Relaxed structures: Fm-3m Au(111) on Pnma Ca2Si(001)

15 cells of Au(111) on 3 of Ca2Si(001), with [10-1] along [1-10]; the film is strained by +3.2% and −3.3% in the plane and +0.1% along its normal. The learned potential PET-MAD placed the film on the substrate, for up to three pairs of terminations. DFT then relaxed up to 6 Å on each side of the interface, with the rest of the substrate held and the rest of the film rigid, and the same atoms of each slab alone.

The interface (Au75Ca60Si30), relaxed in r2SCAN+rVV10:
165
Lattice="4.809 7.5898 0 -9.618 7.5898 0 0 0 46.08" pbc="T T F"
Ca -1.203 3.541 6.743
Ca -6.012 11.131 6.743
Ca -1.203 11.131 6.743
Si 1.2 1.941 7.373
Ca -3.615 6.577 7.388
Ca 1.194 6.577 7.388
Si -3.609 9.531 7.373
Si 1.2 9.531 7.373
Ca -3.615 14.166 7.388
Ca -1.204 1.074 8.862
Ca -6.013 8.664 8.862
Ca -1.204 8.664 8.862
Si -6.019 5.679 9.017
Si -1.21 5.679 9.017
Si 3.599 5.679 9.017
Ca -3.608 3.678 9.766
Ca 1.201 3.678 9.766
Ca -3.608 11.268 9.766
Ca -8.412 7.482 11.035
Ca -3.603 7.482 11.035
Ca 1.206 7.482 11.035
Si -1.202 1.921 11.707
Si -6.011 9.511 11.707
Si -1.202 9.511 11.707
Ca -6.011 4.967 11.968
Ca -1.202 4.967 11.968
Ca -6.011 12.557 11.968
Ca 1.202 2.623 13.32
Ca -3.607 10.213 13.32
Ca 1.202 10.213 13.32
Si -3.607 5.669 13.58
Si 1.202 5.669 13.58
Si -3.607 13.259 13.58
Ca -6.011 7.735 14.251
Ca -1.202 7.735 14.251
Ca 3.607 7.735 14.251
Ca -1.202 3.94 15.536
Ca -6.011 11.53 15.536
Ca -1.202 11.53 15.536
Si -8.416 9.464 16.206
Si -3.607 9.464 16.206
Si 1.202 9.464 16.206
Ca -3.607 6.418 16.467
Ca 1.202 6.418 16.467
Ca -3.607 14.008 16.467
Ca -1.202 1.172 17.819
Ca -6.011 8.762 17.819
Ca -1.202 8.762 17.819
Si -6.011 5.716 18.079
Si -1.202 5.716 18.079
Si 3.607 5.716 18.079
Ca -3.607 3.65 18.75
Ca 1.202 3.649 18.75
Ca -3.607 11.239 18.75
Ca -8.416 7.444 20.035
Ca -3.607 7.444 20.035
Ca 1.202 7.444 20.035
Si -1.202 1.921 20.706
Si -6.011 9.511 20.706
Si -1.202 9.511 20.706
Ca -6.011 4.967 20.966
Ca -1.202 4.967 20.966
Ca -6.011 12.557 20.966
Ca 1.202 2.623 22.318
Ca -3.607 10.213 22.318
Ca 1.202 10.213 22.318
Si -3.607 5.669 22.579
Si 1.202 5.669 22.579
Si -3.607 13.259 22.579
Ca -5.978 7.711 23.217
Ca -1.316 7.736 23.194
Ca 3.664 7.743 23.295
Ca -6.09 11.476 24.44
Ca -1.134 3.784 24.601
Ca -1.176 11.287 24.695
Si -3.626 9.245 25.109
Si -8.431 9.307 25.068
Si 1.279 9.57 25.27
Ca 1.14 6.608 25.435
Ca -3.592 13.894 25.476
Ca -3.553 6.216 25.561
Ca -6.222 8.453 26.845
Si 3.495 5.579 26.886
Ca -0.991 0.949 27.095
Ca -1.326 8.541 27.204
Si -5.925 5.487 27.369
Ca 1.411 3.544 27.46
Si -0.911 5.441 27.493
Ca -4.051 10.977 27.502
Ca -3.374 3.367 27.995
Au -4.195 7.083 28.319
Au 1.212 6.642 28.365
Au -7.873 6.453 28.468
Au -1.432 11.138 28.827
Au 3.914 6.242 29.27
Au -0.758 3.734 29.426
Au -1.708 6.444 29.629
Au -8.661 8.922 29.613
Au -5.807 9.203 29.631
Au 2.759 8.812 29.796
Au 0.001 8.883 29.831
Au -2.97 9.069 29.813
Au 2.422 4.012 30.048
Au -4.353 5.076 30.096
Au -4.109 11.71 30.153
Au 0.009 5.607 31.86
Au -1.762 3.104 32.029
Au -7.164 8.162 32.027
Au -0.462 0.603 32.071
Au 2.841 5.741 32.113
Au -4.352 8.045 32.065
Au -1.441 8.092 32.135
Au 0.231 10.719 32.078
Au 1.042 3.047 32.175
Au -5.977 5.637 32.185
Au -2.848 5.642 32.211
Au 1.419 8.124 32.182
Au -5.604 10.63 32.242
Au -2.606 10.674 32.189
Au -3.945 13.393 32.192
Au -0.26 2.217 34.505
Au -4.427 4.747 34.505
Au -1.542 4.747 34.505
Au 1.343 4.747 34.505
Au -8.595 7.277 34.505
Au -5.71 7.277 34.505
Au -2.824 7.277 34.505
Au 0.061 7.277 34.505
Au 2.946 7.277 34.505
Au -6.992 9.807 34.505
Au -4.107 9.807 34.505
Au -1.222 9.807 34.505
Au 1.664 9.807 34.505
Au -5.389 12.337 34.505
Au -2.504 12.337 34.505
Au -3.026 3.904 36.877
Au -0.141 3.904 36.877
Au -7.194 6.434 36.877
Au -4.309 6.434 36.877
Au -1.423 6.434 36.877
Au 1.462 6.434 36.877
Au -8.477 8.964 36.877
Au -5.591 8.964 36.877
Au -2.706 8.964 36.877
Au 0.18 8.964 36.877
Au 3.065 8.964 36.877
Au -6.874 11.494 36.877
Au -3.988 11.494 36.877
Au -1.103 11.494 36.877
Au -5.271 14.024 36.877
Au -0.341 0.524 39.309
Au -1.623 3.054 39.309
Au 1.262 3.054 39.309
Au -5.791 5.584 39.309
Au -2.906 5.584 39.309
Au -0.02 5.584 39.309
Au 2.865 5.584 39.309
Au -7.073 8.114 39.309
Au -4.188 8.114 39.309
Au -1.303 8.114 39.309
Au 1.583 8.114 39.309
Au -5.471 10.644 39.309
Au -2.585 10.644 39.309
Au 0.3 10.644 39.309
Au -3.867 13.174 39.309

The strained slab of Fm-3m Au(111) alone (Au75), relaxed in r2SCAN+rVV10:
75
Lattice="4.809 7.5898 0 -9.618 7.5898 0 0 0 23.04" pbc="T T F"
Au -3.207 3.997 6.787
Au -0.322 3.998 6.786
Au -7.374 6.528 6.786
Au -4.489 6.527 6.786
Au -1.603 6.528 6.786
Au 1.282 6.527 6.786
Au -8.658 9.057 6.786
Au -5.773 9.056 6.786
Au -2.888 9.057 6.786
Au -0.002 9.057 6.786
Au 2.883 9.057 6.786
Au -7.054 11.587 6.786
Au -4.169 11.587 6.787
Au -1.284 11.587 6.787
Au -5.451 14.117 6.786
Au -0.474 0.6 9.173
Au -1.756 3.13 9.173
Au 1.129 3.13 9.173
Au -5.924 5.66 9.173
Au -3.038 5.66 9.173
Au -0.153 5.66 9.173
Au 2.732 5.66 9.173
Au -7.207 8.19 9.174
Au -4.321 8.19 9.173
Au -1.436 8.19 9.173
Au 1.45 8.19 9.173
Au -5.604 10.72 9.173
Au -2.718 10.72 9.173
Au 0.167 10.72 9.173
Au -4 13.25 9.173
Au -0.304 2.255 11.524
Au -4.472 4.784 11.524
Au -1.587 4.785 11.524
Au 1.299 4.785 11.524
Au -8.64 7.314 11.524
Au -5.754 7.314 11.524
Au -2.869 7.314 11.524
Au 0.016 7.314 11.524
Au 2.902 7.314 11.524
Au -7.037 9.844 11.524
Au -4.151 9.844 11.524
Au -1.266 9.844 11.524
Au 1.619 9.844 11.524
Au -5.434 12.374 11.524
Au -2.548 12.374 11.524
Au -1.789 1.412 13.896
Au -3.071 3.942 13.896
Au -0.186 3.942 13.896
Au -7.239 6.472 13.896
Au -4.353 6.472 13.896
Au -1.468 6.472 13.896
Au 1.417 6.472 13.896
Au -8.521 9.002 13.896
Au -5.636 9.002 13.896
Au -2.75 9.002 13.896
Au 0.135 9.002 13.896
Au -6.918 11.532 13.896
Au -4.033 11.532 13.896
Au -1.147 11.532 13.896
Au -5.315 14.062 13.896
Au -0.385 0.562 16.328
Au -1.668 3.092 16.328
Au 1.217 3.092 16.328
Au -5.836 5.622 16.328
Au -2.95 5.622 16.328
Au -0.065 5.622 16.328
Au 2.821 5.622 16.328
Au -7.118 8.152 16.328
Au -4.233 8.152 16.328
Au -1.347 8.152 16.328
Au 1.538 8.152 16.328
Au -5.515 10.682 16.328
Au -2.63 10.682 16.328
Au 0.256 10.682 16.328
Au -3.912 13.212 16.328
